Relaxed crystal structures

TaS2 (P63/mmc), relaxed in vdW-DF3-opt2:
{"group": "P6_3/mmc", "cell": {"a": 3.332, "c": 23.508}, "sites": [["Ta", "2a", 0, 0, 0], ["Ta", "2b", 0, 0, 0.25], ["S", "4f", "1/3", "2/3", 0.0658], ["S", "4f", "1/3", "2/3", 0.6838]]}

TaS2 (P63/mmc), relaxed in vdW-DF3-opt2:
{"group": "P6_3/mmc", "cell": {"a": 3.314, "c": 11.944}, "sites": [["Ta", "2b", 0, 0, 0.25], ["S", "4f", "1/3", "2/3", 0.1188]]}

SnTaS2 (P63/mmc), relaxed in vdW-DF3-opt2:
{"group": "P6_3/mmc", "cell": {"a": 3.313, "c": 17.543}, "sites": [["Sn", "2a", 0, 0, 0], ["Ta", "2c", "1/3", "2/3", 0.25], ["S", "4e", 0, 0, 0.1608]]}

BaTaS3 (P63/mmc), relaxed in vdW-DF3-opt2:
{"group": "P6_3/mmc", "cell": {"a": 6.829, "c": 5.658}, "sites": [["Ba", "2d", "1/3", "2/3", 0.75], ["Ta", "2a", 0, 0, 0], ["S", "6h", 0.1726, 0.3452, 0.25]]}

TaS3 (P21/m), relaxed in vdW-DF3-opt2:
{"group": "P2_1/m", "cell": {"a": 4.949, "b": 3.334, "c": 8.773, "beta": 97.87}, "sites": [["Ta", "2e", 0.2915, 0.25, 0.6697], ["S", "2e", 0.7616, 0.25, 0.5479], ["S", "2e", 0.423, 0.25, 0.1699], ["S", "2e", 0.9156, 0.25, 0.1691]]}

TaSeS2 (P21/m), relaxed in vdW-DF3-opt2:
{"group": "P2_1/m", "cell": {"a": 5.098, "b": 3.374, "c": 8.943, "beta": 99.08}, "sites": [["Ta", "2e", 0.303, 0.25, 0.664], ["S", "2e", 0.7642, 0.25, 0.5475], ["S", "2e", 0.4194, 0.25, 0.1759], ["Se", "2e", 0.9094, 0.25, 0.1645]]}

Ta2Se3S3 (Pm), relaxed in vdW-DF3-opt2:
{"group": "Pm", "cell": {"a": 5.166, "b": 3.392, "c": 9.028, "beta": 98.09}, "sites": [["Ta", "1a", 0.296, 0, 0.66], ["S", "1a", 0.7647, 0, 0.5483], ["S", "1a", 0.4352, 0, 0.1823], ["Se", "1a", 0.9249, 0, 0.1721], ["Ta", "1b", 0.7058, 0.5, 0.3391], ["S", "1b", 0.2407, 0.5, 0.4537], ["Se", "1b", 0.5847, 0.5, 0.8359], ["Se", "1b", 0.0925, 0.5, 0.8357]]}

BiTaS2 (P-6m2), relaxed in r2SCAN+rVV10:
{"group": "P-6m2", "cell": {"a": 3.371, "c": 8.732}, "sites": [["Bi", "1a", 0, 0, 0], ["Ta", "1d", "1/3", "2/3", 0.5], ["S", "2g", 0, 0, 0.3251]]}

TaS2 (P-3m1), relaxed in vdW-DF3-opt2:
{"group": "P-3m1", "cell": {"a": 3.344, "c": 5.878}, "sites": [["Ta", "1a", 0, 0, 0], ["S", "2d", "1/3", "2/3", 0.2627]]}

KTa3S6 (P-62m), relaxed in vdW-DF3-opt2:
{"group": "P-62m", "cell": {"a": 5.782, "c": 7.997}, "sites": [["K", "1a", 0, 0, 0], ["Ta", "3g", 0.3314, 0, 0.5], ["S", "6i", 0.6634, 0, 0.306]]}
